Relaxed point defects in Ti3SiN (Cmcm)

Each is one defect in a periodic cell, named by the atoms that it adds and removes. Nearby atoms may have rearranged, and its site needn't be the most stable one. Unless it was free, the lattice is the bulk crystal's, which may come from another functional.

Lu in place of one Ti atom (LuN12Si12Ti35), relaxed in r2SCAN:
60
Lattice="-9.3687 0 0 0 -10.3686 0 4.6843 5.1843 8.0374" pbc="T T T"
N -7.806 -5.181 0.001
N -4.684 -5.165 0.02
N -1.562 -5.181 0.001
Ti -7.796 -1.37 0.337
Ti -1.573 -1.37 0.337
Ti -6.233 -6.519 0.387
Ti -3.136 -6.519 0.387
Ti 0 -6.534 0.392
Ti -4.684 -1.355 0.377
Si -7.743 -7.76 2.009
Si -4.684 -7.825 2.009
Si -1.626 -7.76 2.009
Ti -7.808 -4.661 2.009
Ti -1.561 -4.661 2.009
Ti -4.684 -4.632 2.009
Si -6.255 -2.617 2.009
Si -3.113 -2.617 2.009
Si 0 -2.616 2.009
Ti -6.241 0.505 2.009
Ti -3.128 0.505 2.009
Lu 0 0.514 2.009
Ti -6.233 -6.519 3.632
Ti -3.136 -6.519 3.632
Ti 0 -6.534 3.627
Ti -4.684 -1.355 3.642
Ti -1.573 -1.37 3.682
Ti 1.573 -1.37 3.682
N -4.684 -5.165 3.999
N -1.562 -5.181 4.017
N 1.562 -5.181 4.017
N -6.241 -0.004 4.026
N -3.127 -0.004 4.026
N 0 -0.028 4.134
Ti -6.25 -3.825 4.405
Ti -3.118 -3.825 4.405
Ti 0 -3.843 4.409
Ti -4.684 1.341 4.402
Ti -1.57 1.342 4.437
Ti 1.57 1.342 4.437
Ti -4.684 -5.725 5.979
Ti -1.563 -5.712 6.019
Ti 1.563 -5.712 6.019
Si -1.558 -2.557 6.039
Si 1.558 -2.557 6.039
Si -4.684 -2.545 6.025
Ti -3.122 -0.528 6.037
Ti 3.122 -0.528 6.037
Si -3.126 2.627 6.017
Si 0 2.64 6.031
Si 3.126 2.627 6.017
Ti 0 -0.541 6.077
Ti -3.115 -3.842 7.619
Ti 3.115 -3.842 7.619
Ti -4.684 1.341 7.648
Ti 0 -3.843 7.655
Ti -1.566 1.359 7.651
Ti 1.566 1.359 7.651
N -4.684 -5.213 7.922
N -1.557 5.18 8.03
N 1.557 5.18 8.03
